Relaxed structures from a DFT study of Mn on Ta's site at the 1/2⟨111⟩ screw dislocation in Ta (Im-3m)

They can include metastable forms and reference structures, such as a clean host or a free molecule. Learned potentials proposed many of the starting structures, and made any amorphous part.

The defect in the dipole's cell (MnTa404), relaxed in PBEsol with the first 222 atoms held:
405
Lattice="20.1175 -20.9409 1.3583 20.1175 20.9409 -1.3583 0 0 8.5265" pbc="T T T"
Ta 20.804 17.443 -1.094
Ta 11.43 10.471 -0.601
Ta 15.443 8.143 -0.408
Ta 23.48 12.792 -0.355
Ta 19.458 5.823 -0.274
Ta 19.456 10.471 -0.34
Ta 19.46 15.12 -0.248
Ta 6.075 5.815 -0.018
Ta 15.485 -1.178 0.117
Ta 10.098 3.543 0.249
Ta 4.705 -1.177 0.336
Ta 10.095 8.146 0.263
Ta 11.452 -3.509 0.509
Ta 14.115 5.815 0.529
Ta 14.104 10.471 0.475
Ta 26.17 12.791 0.496
Ta 11.443 -8.153 0.598
Ta 18.118 8.146 0.607
Ta 22.138 10.472 0.596
Ta 18.118 12.797 0.62
Ta 8.746 1.156 0.714
Ta 4.737 3.485 0.741
Ta 22.138 15.115 0.682
Ta 18.129 3.491 0.756
Ta 7.401 -5.836 0.891
Ta 14.124 1.143 0.868
Ta 18.154 -1.172 1.024
Ta 8.749 5.826 1.104
Ta 18.168 -5.827 1.238
Ta 3.366 -3.504 1.169
Ta 7.351 -1.213 1.179
Ta 22.187 -12.796 1.279
Ta 18.167 -10.471 1.303
Ta 22.187 -8.145 1.292
Ta 14.141 -3.52 1.258
Ta 26.201 -10.47 1.424
Ta 14.135 -8.151 1.41
Ta 12.771 8.145 1.365
Ta 3.385 1.16 1.489
Ta 12.771 3.489 1.484
Ta 16.779 10.472 1.513
Ta 10.095 -5.832 1.634
Ta 10.096 -1.192 1.639
Ta 16.785 5.818 1.579
Ta 20.797 8.15 1.568
Ta 20.796 12.794 1.581
Ta 24.825 15.109 1.56
Ta 20.804 17.443 1.748
Ta 16.803 1.158 1.829
Ta 7.421 3.49 1.853
Ta 6.049 -3.521 2.023
Ta 20.845 -15.119 2.147
Ta 16.823 -3.507 2.117
Ta 12.84 -1.213 2.105
Ta 20.849 -10.471 2.239
Ta 20.847 -5.822 2.173
Ta 11.442 5.825 2.249
Ta 11.43 10.471 2.241
Ta 24.862 -12.799 2.291
Ta 16.826 -8.151 2.261
Ta 2.035 -1.172 2.281
Ta 12.789 -5.837 2.379
Ta 6.066 1.143 2.444
Ta 15.443 8.143 2.435
Ta 28.875 -10.47 2.5
Ta 19.456 10.471 2.502
Ta 23.48 12.792 2.488
Ta 11.444 1.152 2.59
Ta 15.453 3.483 2.594
Ta 19.458 5.823 2.568
Ta 19.46 15.12 2.594
Ta 8.746 -8.153 2.663
Ta 8.739 -3.509 2.764
Ta 6.075 5.815 2.825
Ta 19.502 -3.498 3.03
Ta 15.485 -1.178 2.959
Ta 23.519 -15.124 3.134
Ta 10.098 3.543 3.091
Ta 10.095 8.146 3.105
Ta 19.509 -12.793 3.16
Ta 23.526 -10.471 3.228
Ta 19.508 -8.149 3.173
Ta 15.482 -5.833 3.197
Ta 4.705 -1.177 3.178
Ta 14.104 10.471 3.317
Ta 26.17 12.791 3.339
Ta 27.534 -12.796 3.361
Ta 11.443 -8.153 3.44
Ta 11.452 -3.509 3.352
Ta 14.115 5.815 3.371
Ta 18.118 8.146 3.449
Ta 22.138 10.472 3.438
Ta 18.118 12.796 3.462
Ta 22.138 15.115 3.524
Ta 8.746 1.156 3.556
Ta 4.737 3.485 3.583
Ta 18.129 3.491 3.598
Ta 7.401 -5.836 3.733
Ta 14.124 1.143 3.71
Ta 22.175 -17.45 3.944
Ta 18.154 -1.172 3.866
Ta 8.749 5.826 3.946
Ta 3.366 -3.504 4.011
Ta 7.351 -1.213 4.021
Ta 22.187 -12.796 4.121
Ta 18.167 -10.471 4.145
Ta 22.187 -8.145 4.134
Ta 18.168 -5.827 4.08
Ta 14.141 -3.52 4.1
Ta 12.771 8.145 4.207
Ta 26.201 -10.47 4.266
Ta 14.135 -8.151 4.252
Ta 3.385 1.16 4.331
Ta 12.771 3.489 4.326
Ta 16.785 5.818 4.422
Ta 20.797 8.15 4.41
Ta 16.779 10.472 4.355
Ta 20.796 12.794 4.423
Ta 24.825 15.109 4.402
Ta 10.095 -5.832 4.476
Ta 10.096 -1.192 4.481
Ta 20.804 17.443 4.59
Ta 16.803 1.158 4.671
Ta 7.421 3.49 4.695
Ta 6.049 -3.521 4.865
Ta 12.84 -1.213 4.947
Ta 20.845 -15.119 4.989
Ta 20.846 -5.822 5.015
Ta 16.823 -3.507 4.959
Ta 24.862 -12.799 5.134
Ta 20.849 -10.471 5.081
Ta 16.826 -8.151 5.103
Ta 2.035 -1.172 5.123
Ta 11.441 5.825 5.091
Ta 11.43 10.471 5.083
Ta 12.789 -5.837 5.221
Ta 28.875 -10.47 5.342
Ta 6.066 1.143 5.286
Ta 15.443 8.143 5.277
Ta 19.456 10.471 5.344
Ta 23.48 12.792 5.33
Ta 11.444 1.152 5.432
Ta 15.453 3.483 5.436
Ta 19.458 5.823 5.41
Ta 19.46 15.12 5.436
Ta 8.746 -8.153 5.505
Ta 8.739 -3.509 5.606
Ta 6.075 5.815 5.667
Ta 15.485 -1.178 5.801
Ta 19.502 -3.498 5.872
Ta 10.098 3.543 5.934
Ta 10.094 8.146 5.947
Ta 23.519 -15.124 5.976
Ta 19.509 -12.793 6.002
Ta 19.508 -8.149 6.015
Ta 15.482 -5.833 6.039
Ta 4.705 -1.177 6.02
Ta 23.526 -10.471 6.07
Ta 27.534 -12.796 6.204
Ta 11.452 -3.509 6.194
Ta 14.115 5.815 6.213
Ta 14.104 10.471 6.159
Ta 26.17 12.791 6.181
Ta 11.443 -8.153 6.282
Ta 18.118 8.146 6.291
Ta 22.138 10.472 6.28
Ta 18.118 12.796 6.304
Ta 8.746 1.156 6.398
Ta 4.736 3.485 6.425
Ta 18.129 3.491 6.441
Ta 22.138 15.115 6.365
Ta 7.401 -5.836 6.575
Ta 14.124 1.143 6.553
Ta 18.154 -1.172 6.708
Ta 22.175 -17.45 6.786
Ta 8.749 5.826 6.788
Ta 18.168 -5.827 6.922
Ta 3.366 -3.504 6.854
Ta 14.141 -3.52 6.942
Ta 7.351 -1.213 6.863
Ta 22.187 -12.796 6.963
Ta 18.167 -10.471 6.987
Ta 22.187 -8.145 6.976
Ta 12.771 8.145 7.049
Ta 26.201 -10.47 7.108
Ta 14.135 -8.151 7.094
Ta 3.385 1.16 7.173
Ta 12.771 3.489 7.168
Ta 16.779 10.472 7.197
Ta 24.825 15.109 7.244
Ta 10.095 -5.832 7.318
Ta 10.096 -1.192 7.323
Ta 16.785 5.818 7.263
Ta 20.797 8.15 7.252
Ta 20.796 12.794 7.264
Ta 16.803 1.158 7.513
Ta 7.421 3.49 7.536
Ta 6.049 -3.521 7.707
Ta 20.845 -15.119 7.831
Ta 16.823 -3.507 7.802
Ta 12.839 -1.213 7.789
Ta 20.849 -10.471 7.924
Ta 16.826 -8.151 7.946
Ta 20.847 -5.822 7.858
Ta 11.442 5.825 7.933
Ta 24.862 -12.799 7.976
Ta 2.035 -1.172 7.965
Ta 12.789 -5.837 8.063
Ta 6.066 1.143 8.128
Ta 28.875 -10.47 8.185
Ta 8.746 -8.153 8.347
Ta 11.444 1.152 8.274
Ta 15.453 3.483 8.277
Ta 8.739 -3.509 8.448
Ta 19.502 -3.498 8.715
Ta 23.519 -15.124 8.819
Ta 19.508 -12.793 8.845
Ta 23.526 -10.471 8.913
Ta 19.508 -8.149 8.858
Ta 15.482 -5.833 8.882
Ta 27.534 -12.796 9.046
Ta 22.175 -17.45 9.629
Ta 27.518 10.468 -0.532
Ta 23.483 8.147 -0.362
Ta 15.442 12.802 -0.394
Ta 23.494 3.502 -0.212
Ta 19.48 1.164 -0.063
Ta 34.23 3.503 -0.126
Ta 19.472 19.779 -0.013
Ta 23.516 -1.153 0.076
Ta 30.212 5.818 0.273
Ta 27.545 -3.476 0.414
Ta 36.9 -1.152 0.399
Mn 30.136 1.255 0.364
Ta 27.536 -8.14 0.535
Ta 26.174 8.147 0.489
Ta 26.192 3.502 0.645
Ta 32.802 1.225 0.675
Ta 22.143 5.824 0.663
Ta 31.556 -5.816 0.794
Ta 18.123 17.458 0.792
Ta 22.162 1.172 0.879
Ta 26.204 -1.135 1.037
Ta 32.9 5.829 1.013
Ta 22.181 -3.487 1.146
Ta 31.502 -1.113 1.137
Ta 18.162 -15.118 1.215
Ta 35.554 -3.474 1.151
Ta 28.863 8.146 1.303
Ta 14.132 -12.794 1.406
Ta 26.194 -5.811 1.369
Ta 28.899 3.463 1.37
Ta 12.77 12.799 1.378
Ta 35.562 1.182 1.537
Ta 24.831 5.828 1.545
Ta 24.826 10.469 1.479
Ta 10.094 -10.473 1.63
Ta 30.212 -8.141 1.636
Ta 16.785 15.128 1.605
Ta 30.214 -3.518 1.651
Ta 20.808 3.498 1.713
Ta 24.831 1.177 1.792
Ta 20.825 -19.778 1.904
Ta 34.229 -5.809 1.913
Ta 20.834 -1.163 1.967
Ta 31.562 3.519 2.014
Ta 16.809 -17.442 2.081
Ta 31.559 8.145 2.084
Ta 24.861 -3.48 2.152
Ta 28.854 -1.138 2.161
Ta 16.823 -12.795 2.254
Ta 24.863 -8.141 2.308
Ta 34.208 -1.127 2.265
Ta 27.517 10.468 2.311
Ta 12.788 -10.473 2.432
Ta 27.527 5.817 2.354
Ta 15.442 12.801 2.448
Ta 28.867 -5.816 2.492
Ta 38.26 1.172 2.45
Ta 23.483 8.149 2.479
Ta 23.49 3.505 2.629
Ta 27.46 1.213 2.663
Ta 34.251 3.518 2.71
Ta 19.479 1.164 2.779
Ta 19.474 19.777 2.827
Ta 32.885 -3.48 2.881
Ta 23.511 -1.155 2.921
Ta 19.496 -17.444 2.99
Ta 30.217 1.198 3.041
Ta 30.208 5.822 3.119
Ta 15.475 -15.114 3.179
Ta 23.522 -5.815 3.163
Ta 36.908 -1.151 3.234
Ta 15.48 -10.473 3.263
Ta 27.538 -3.484 3.262
Ta 26.174 8.145 3.33
Ta 27.536 -8.141 3.377
Ta 32.955 1.212 3.522
Ta 26.173 3.519 3.492
Ta 22.141 5.826 3.504
Ta 31.557 -5.816 3.635
Ta 18.128 17.453 3.635
Ta 22.155 1.174 3.725
Ta 26.193 -1.14 3.884
Ta 32.901 5.829 3.863
Ta 22.179 -3.488 3.987
Ta 35.568 -3.479 3.992
Ta 31.544 -1.146 3.983
Ta 18.164 -15.116 4.057
Ta 28.865 8.149 4.142
Ta 14.135 -12.791 4.249
Ta 26.193 -5.81 4.212
Ta 28.868 3.493 4.227
Ta 12.77 12.799 4.22
Ta 24.826 10.469 4.321
Ta 35.598 1.178 4.387
Ta 24.825 5.832 4.388
Ta 16.786 15.126 4.448
Ta 10.094 -10.474 4.471
Ta 30.212 -8.142 4.478
Ta 30.208 -3.531 4.493
Ta 24.828 1.181 4.638
Ta 20.805 3.499 4.556
Ta 20.825 -19.778 4.746
Ta 34.23 -5.811 4.757
Ta 20.832 -1.164 4.81
Ta 16.822 -17.437 4.923
Ta 31.555 3.485 4.855
Ta 31.559 8.149 4.927
Ta 24.855 -3.478 4.993
Ta 28.886 -1.126 5.011
Ta 16.825 -12.791 5.096
Ta 24.863 -8.141 5.15
Ta 34.233 -1.145 5.115
Ta 27.521 5.832 5.199
Ta 27.518 10.469 5.153
Ta 12.789 -10.472 5.274
Ta 28.866 -5.817 5.335
Ta 38.271 1.172 5.291
Ta 23.481 8.151 5.322
Ta 15.442 12.801 5.29
Ta 27.485 1.21 5.5
Ta 23.484 3.506 5.472
Ta 19.48 1.164 5.622
Ta 34.258 3.524 5.551
Ta 32.886 -3.488 5.718
Ta 19.471 19.778 5.671
Ta 19.501 -17.442 5.832
Ta 23.514 -1.151 5.766
Ta 15.481 -15.109 6.022
Ta 23.522 -5.815 6.006
Ta 30.217 5.82 5.956
Ta 15.48 -10.473 6.106
Ta 27.539 -3.479 6.099
Ta 36.913 -1.159 6.081
Ta 30.187 1.205 6.124
Ta 27.535 -8.142 6.219
Ta 26.172 8.149 6.172
Ta 26.175 3.512 6.332
Ta 22.141 5.826 6.348
Ta 32.977 1.211 6.353
Ta 31.556 -5.818 6.479
Ta 18.124 17.454 6.477
Ta 22.162 1.173 6.565
Ta 26.208 -1.133 6.73
Ta 32.899 5.817 6.706
Ta 22.183 -3.484 6.83
Ta 35.559 -3.479 6.836
Ta 31.562 -1.157 6.827
Ta 18.165 -15.116 6.901
Ta 28.865 8.145 6.984
Ta 14.132 -12.796 7.091
Ta 26.194 -5.811 7.056
Ta 28.853 3.519 7.07
Ta 12.77 12.8 7.063
Ta 35.593 1.175 7.235
Ta 24.829 5.827 7.23
Ta 24.826 10.469 7.164
Ta 10.095 -10.474 7.315
Ta 30.212 -8.141 7.32
Ta 30.202 -3.523 7.336
Ta 16.784 15.13 7.289
Ta 20.808 3.497 7.398
Ta 24.854 1.18 7.487
Ta 20.827 -19.778 7.59
Ta 34.229 -5.811 7.6
Ta 20.834 -1.162 7.651
Ta 31.517 3.46 7.714
Ta 16.816 -17.438 7.766
Ta 24.865 -3.476 7.835
Ta 31.561 8.147 7.765
Ta 16.823 -12.794 7.939
Ta 28.897 -1.12 7.856
Ta 24.864 -8.14 7.992
Ta 34.206 -1.128 7.964
Ta 27.522 5.829 8.047
Ta 12.789 -10.472 8.116
Ta 38.258 1.17 8.137
Ta 28.867 -5.816 8.178
Ta 27.587 1.211 8.351
Ta 32.874 -3.475 8.569
Ta 19.497 -17.444 8.675
Ta 23.523 -5.814 8.848
Ta 15.474 -15.114 8.866
Ta 15.48 -10.472 8.947

The defect in the dipole's cell (MnTa404), relaxed in PBEsol with the first 222 atoms held:
405
Lattice="20.1175 -20.9409 1.3583 20.1175 20.9409 -1.3583 0 0 8.5265" pbc="T T T"
Ta 11.43 10.471 -0.601
Ta 15.443 8.143 -0.408
Ta 23.479 8.151 -0.363
Ta 23.48 12.792 -0.355
Ta 19.458 5.823 -0.274
Ta 19.456 10.471 -0.34
Ta 19.476 1.164 -0.065
Ta 6.075 5.815 -0.018
Ta 15.485 -1.178 0.117
Ta 10.098 3.543 0.249
Ta 4.705 -1.177 0.336
Ta 10.095 8.146 0.263
Ta 11.452 -3.509 0.509
Ta 14.115 5.815 0.529
Ta 14.104 10.471 0.475
Ta 26.17 12.791 0.496
Ta 11.443 -8.153 0.598
Ta 18.118 8.146 0.607
Ta 22.138 10.472 0.596
Ta 8.746 1.156 0.714
Ta 4.737 3.485 0.741
Ta 22.137 5.828 0.661
Ta 22.138 15.115 0.682
Ta 18.129 3.491 0.756
Ta 7.401 -5.836 0.891
Ta 14.124 1.143 0.868
Ta 18.154 -1.172 1.024
Ta 22.176 -3.49 1.143
Ta 8.749 5.826 1.104
Ta 18.168 -5.827 1.238
Ta 3.366 -3.504 1.169
Ta 7.351 -1.213 1.179
Ta 22.187 -12.796 1.279
Ta 22.187 -8.145 1.292
Ta 14.141 -3.52 1.258
Ta 26.201 -10.47 1.424
Ta 14.135 -8.151 1.41
Ta 12.771 8.145 1.365
Ta 12.771 3.489 1.484
Ta 16.779 10.472 1.513
Ta 24.824 10.471 1.48
Ta 10.095 -5.832 1.634
Ta 10.096 -1.192 1.639
Ta 16.785 5.818 1.579
Ta 20.797 8.15 1.568
Ta 20.796 12.794 1.581
Ta 24.825 15.109 1.56
Ta 20.803 3.499 1.711
Ta 16.803 1.158 1.829
Ta 7.421 3.49 1.853
Ta 6.049 -3.521 2.023
Ta 20.829 -1.164 1.964
Ta 16.823 -3.507 2.117
Ta 12.84 -1.213 2.105
Ta 20.849 -10.471 2.239
Ta 20.847 -5.822 2.173
Ta 11.442 5.825 2.249
Ta 11.43 10.471 2.241
Ta 24.862 -12.799 2.291
Ta 16.826 -8.151 2.261
Ta 24.862 -8.143 2.306
Ta 12.789 -5.837 2.379
Ta 6.066 1.143 2.444
Ta 15.443 8.143 2.435
Ta 28.875 -10.47 2.5
Ta 23.479 8.151 2.48
Ta 19.456 10.471 2.502
Ta 23.48 12.792 2.488
Ta 11.444 1.152 2.59
Ta 15.453 3.483 2.594
Ta 19.458 5.823 2.568
Ta 8.746 -8.153 2.663
Ta 8.739 -3.509 2.764
Ta 19.476 1.164 2.777
Ta 6.075 5.815 2.825
Ta 19.502 -3.498 3.03
Ta 15.485 -1.178 2.959
Ta 23.519 -15.124 3.134
Ta 10.098 3.543 3.091
Ta 10.095 8.146 3.105
Ta 23.526 -10.471 3.228
Ta 19.508 -8.149 3.173
Ta 15.482 -5.833 3.197
Ta 23.52 -5.817 3.162
Ta 4.705 -1.177 3.178
Ta 14.104 10.471 3.317
Ta 26.17 12.791 3.339
Ta 27.534 -12.796 3.361
Ta 11.443 -8.153 3.44
Ta 11.452 -3.509 3.352
Ta 14.115 5.815 3.371
Ta 18.118 8.146 3.449
Ta 22.138 10.472 3.438
Ta 22.137 5.828 3.503
Ta 22.138 15.115 3.524
Ta 8.746 1.156 3.556
Ta 4.737 3.485 3.583
Ta 18.129 3.491 3.598
Ta 7.401 -5.836 3.733
Ta 14.124 1.143 3.71
Ta 18.154 -1.172 3.866
Ta 8.749 5.826 3.946
Ta 3.366 -3.504 4.011
Ta 22.176 -3.49 3.985
Ta 7.351 -1.213 4.021
Ta 22.187 -12.796 4.121
Ta 22.187 -8.145 4.134
Ta 18.168 -5.827 4.08
Ta 14.141 -3.52 4.1
Ta 12.771 8.145 4.207
Ta 26.201 -10.47 4.266
Ta 14.135 -8.151 4.252
Ta 12.771 3.489 4.326
Ta 24.824 10.471 4.322
Ta 16.785 5.818 4.422
Ta 20.797 8.15 4.41
Ta 16.779 10.472 4.355
Ta 20.796 12.794 4.423
Ta 24.825 15.109 4.402
Ta 10.095 -5.832 4.476
Ta 10.096 -1.192 4.481
Ta 20.803 3.499 4.553
Ta 16.803 1.158 4.671
Ta 7.421 3.49 4.695
Ta 20.829 -1.164 4.806
Ta 6.049 -3.521 4.865
Ta 12.84 -1.213 4.947
Ta 20.846 -5.822 5.015
Ta 16.823 -3.507 4.959
Ta 24.862 -12.799 5.134
Ta 20.849 -10.471 5.081
Ta 16.826 -8.151 5.103
Ta 24.862 -8.143 5.149
Ta 11.441 5.825 5.091
Ta 11.43 10.471 5.083
Ta 12.789 -5.837 5.221
Ta 28.875 -10.47 5.342
Ta 6.066 1.143 5.286
Ta 15.443 8.143 5.277
Ta 23.479 8.151 5.322
Ta 19.456 10.471 5.344
Ta 23.48 12.792 5.33
Ta 11.444 1.152 5.432
Ta 15.453 3.483 5.436
Ta 19.458 5.823 5.41
Ta 8.746 -8.153 5.505
Ta 8.739 -3.509 5.606
Ta 19.476 1.164 5.619
Ta 6.075 5.815 5.667
Ta 15.485 -1.178 5.801
Ta 19.502 -3.498 5.872
Ta 10.098 3.543 5.934
Ta 10.094 8.146 5.947
Ta 23.519 -15.124 5.976
Ta 19.508 -8.149 6.015
Ta 15.482 -5.833 6.039
Ta 23.52 -5.817 6.004
Ta 4.705 -1.177 6.02
Ta 23.526 -10.471 6.07
Ta 27.534 -12.796 6.204
Ta 11.452 -3.509 6.194
Ta 14.115 5.815 6.213
Ta 14.104 10.471 6.159
Ta 26.17 12.791 6.181
Ta 11.443 -8.153 6.282
Ta 22.137 5.828 6.345
Ta 18.118 8.146 6.291
Ta 22.138 10.472 6.28
Ta 8.746 1.156 6.398
Ta 4.736 3.485 6.425
Ta 18.129 3.491 6.441
Ta 22.138 15.115 6.365
Ta 7.401 -5.836 6.575
Ta 14.124 1.143 6.553
Ta 18.154 -1.172 6.708
Ta 22.176 -3.49 6.827
Ta 8.749 5.826 6.788
Ta 18.168 -5.827 6.922
Ta 3.366 -3.504 6.854
Ta 14.141 -3.52 6.942
Ta 7.351 -1.213 6.863
Ta 22.187 -12.796 6.963
Ta 22.187 -8.145 6.976
Ta 12.771 8.145 7.049
Ta 26.201 -10.47 7.108
Ta 14.135 -8.151 7.094
Ta 12.771 3.489 7.168
Ta 16.779 10.472 7.197
Ta 24.824 10.471 7.163
Ta 24.825 15.109 7.244
Ta 10.095 -5.832 7.318
Ta 10.096 -1.192 7.323
Ta 16.785 5.818 7.263
Ta 20.797 8.15 7.252
Ta 20.796 12.794 7.264
Ta 20.803 3.499 7.395
Ta 16.803 1.158 7.513
Ta 7.421 3.49 7.536
Ta 20.829 -1.164 7.649
Ta 6.049 -3.521 7.707
Ta 16.823 -3.507 7.802
Ta 12.839 -1.213 7.789
Ta 20.849 -10.471 7.924
Ta 16.826 -8.151 7.946
Ta 20.847 -5.822 7.858
Ta 11.442 5.825 7.933
Ta 24.862 -12.799 7.976
Ta 24.862 -8.143 7.991
Ta 12.789 -5.837 8.063
Ta 6.066 1.143 8.128
Ta 28.875 -10.47 8.185
Ta 8.746 -8.153 8.347
Ta 11.444 1.152 8.274
Ta 15.453 3.483 8.277
Ta 8.739 -3.509 8.448
Ta 19.502 -3.498 8.715
Ta 23.519 -15.124 8.819
Ta 23.52 -5.817 8.846
Ta 23.526 -10.471 8.913
Ta 19.508 -8.149 8.858
Ta 15.482 -5.833 8.882
Ta 27.534 -12.796 9.046
Ta 20.801 17.446 -1.095
Ta 27.518 10.47 -0.532
Ta 15.441 12.803 -0.392
Ta 23.489 3.505 -0.217
Ta 19.459 15.123 -0.247
Ta 34.198 3.437 -0.09
Ta 19.467 19.783 -0.011
Ta 30.364 1.222 0.233
Ta 30.215 5.827 0.258
Ta 27.553 -3.474 0.414
Ta 36.904 -1.151 0.408
Ta 27.536 -8.14 0.533
Ta 26.173 8.148 0.488
Ta 26.179 3.512 0.641
Ta 18.118 12.798 0.62
Mn 33.007 1.246 0.72
Ta 31.556 -5.808 0.794
Ta 18.122 17.456 0.8
Ta 22.156 1.171 0.876
Ta 26.205 -1.134 1.031
Ta 32.903 5.819 1.01
Ta 18.155 -15.122 1.219
Ta 35.566 -3.476 1.165
Ta 31.663 -1.034 1.213
Ta 18.166 -10.474 1.305
Ta 28.866 8.152 1.297
Ta 14.134 -12.8 1.403
Ta 26.198 -5.807 1.368
Ta 28.88 3.501 1.38
Ta 12.77 12.801 1.378
Ta 3.382 1.16 1.487
Ta 35.496 1.17 1.528
Ta 24.828 5.83 1.542
Ta 10.097 -10.472 1.627
Ta 30.213 -8.138 1.635
Ta 30.24 -3.492 1.629
Ta 16.786 15.125 1.61
Ta 20.799 17.447 1.746
Ta 24.826 1.177 1.782
Ta 20.821 -19.777 1.905
Ta 34.23 -5.807 1.919
Ta 31.604 3.473 1.942
Ta 16.797 -17.451 2.088
Ta 20.839 -15.124 2.147
Ta 24.863 -3.478 2.146
Ta 28.898 -1.132 2.146
Ta 31.559 8.148 2.077
Ta 16.82 -12.798 2.257
Ta 2.031 -1.169 2.28
Ta 34.252 -1.145 2.319
Ta 27.517 10.471 2.311
Ta 12.79 -10.474 2.431
Ta 38.241 1.173 2.448
Ta 27.523 5.833 2.359
Ta 28.873 -5.808 2.486
Ta 15.442 12.8 2.45
Ta 23.485 3.507 2.624
Ta 19.46 15.122 2.595
Ta 27.455 1.21 2.653
Ta 34.256 3.523 2.736
Ta 19.469 19.782 2.829
Ta 32.886 -3.472 2.893
Ta 23.507 -1.159 2.914
Ta 19.488 -17.449 2.992
Ta 30.19 1.201 3.093
Ta 30.216 5.823 3.093
Ta 15.475 -15.118 3.181
Ta 19.506 -12.798 3.162
Ta 27.547 -3.479 3.249
Ta 36.904 -1.149 3.25
Ta 15.48 -10.475 3.262
Ta 26.172 8.151 3.329
Ta 27.536 -8.14 3.374
Ta 32.931 1.199 3.462
Ta 26.166 3.521 3.486
Ta 18.118 12.798 3.463
Ta 31.557 -5.822 3.632
Ta 18.128 17.455 3.644
Ta 22.153 1.171 3.719
Ta 22.17 -17.452 3.943
Ta 26.185 -1.145 3.876
Ta 32.898 5.823 3.851
Ta 35.569 -3.483 4.015
Ta 31.559 -1.138 4.046
Ta 18.157 -15.122 4.062
Ta 18.166 -10.474 4.147
Ta 28.866 8.151 4.14
Ta 14.134 -12.8 4.248
Ta 26.194 -5.813 4.208
Ta 28.854 3.515 4.23
Ta 12.77 12.799 4.222
Ta 3.382 1.16 4.329
Ta 35.568 1.175 4.391
Ta 24.825 5.832 4.385
Ta 10.095 -10.471 4.469
Ta 30.21 -8.145 4.475
Ta 30.213 -3.538 4.475
Ta 16.785 15.129 4.452
Ta 24.824 1.177 4.629
Ta 20.8 17.445 4.589
Ta 20.819 -19.777 4.747
Ta 34.229 -5.815 4.759
Ta 31.569 3.486 4.804
Ta 16.808 -17.447 4.932
Ta 31.561 8.151 4.915
Ta 20.84 -15.122 4.988
Ta 24.855 -3.481 4.989
Ta 28.861 -1.153 4.995
Ta 16.824 -12.795 5.102
Ta 2.032 -1.171 5.122
Ta 34.221 -1.129 5.155
Ta 27.516 5.836 5.204
Ta 27.517 10.47 5.152
Ta 12.789 -10.475 5.272
Ta 28.864 -5.821 5.328
Ta 38.258 1.171 5.296
Ta 15.442 12.801 5.293
Ta 19.459 15.122 5.438
Ta 27.472 1.216 5.492
Ta 23.482 3.507 5.468
Ta 34.238 3.495 5.576
Ta 32.889 -3.491 5.731
Ta 19.467 19.782 5.671
Ta 19.495 -17.445 5.834
Ta 23.505 -1.156 5.758
Ta 30.222 1.184 5.926
Ta 30.21 5.832 5.935
Ta 15.474 -15.118 6.029
Ta 19.507 -12.795 6.004
Ta 15.48 -10.473 6.105
Ta 27.533 -3.484 6.095
Ta 36.905 -1.156 6.093
Ta 27.534 -8.142 6.216
Ta 26.171 8.151 6.172
Ta 26.167 3.52 6.329
Ta 18.118 12.798 6.305
Ta 31.558 -5.824 6.475
Ta 32.928 1.201 6.505
Ta 18.124 17.455 6.482
Ta 22.157 1.172 6.561
Ta 26.196 -1.136 6.722
Ta 32.904 5.818 6.694
Ta 22.172 -17.451 6.785
Ta 18.161 -15.117 6.904
Ta 35.563 -3.474 6.856
Ta 31.556 -1.176 6.879
Ta 18.166 -10.475 6.99
Ta 28.863 8.155 6.982
Ta 14.134 -12.798 7.09
Ta 26.192 -5.81 7.052
Ta 28.869 3.502 7.069
Ta 12.77 12.802 7.064
Ta 3.382 1.16 7.171
Ta 35.6 1.178 7.23
Ta 24.826 5.831 7.228
Ta 10.095 -10.47 7.311
Ta 30.212 -8.143 7.319
Ta 30.2 -3.55 7.314
Ta 16.785 15.129 7.294
Ta 24.84 1.179 7.472
Ta 20.826 -19.776 7.587
Ta 34.23 -5.807 7.604
Ta 31.569 3.521 7.64
Ta 16.806 -17.442 7.771
Ta 20.84 -15.123 7.833
Ta 24.862 -3.476 7.832
Ta 28.898 -1.132 7.843
Ta 31.559 8.144 7.759
Ta 16.819 -12.8 7.942
Ta 2.031 -1.17 7.965
Ta 34.227 -1.091 8.016
Ta 27.523 5.833 8.044
Ta 12.79 -10.477 8.116
Ta 38.259 1.172 8.144
Ta 28.865 -5.819 8.175
Ta 27.526 1.217 8.338
Ta 32.889 -3.462 8.582
Ta 23.512 -1.155 8.597
Ta 19.489 -17.446 8.677
Ta 19.505 -12.797 8.846
Ta 15.466 -15.134 8.878
Ta 15.481 -10.475 8.947
Ta 22.169 -17.451 9.627
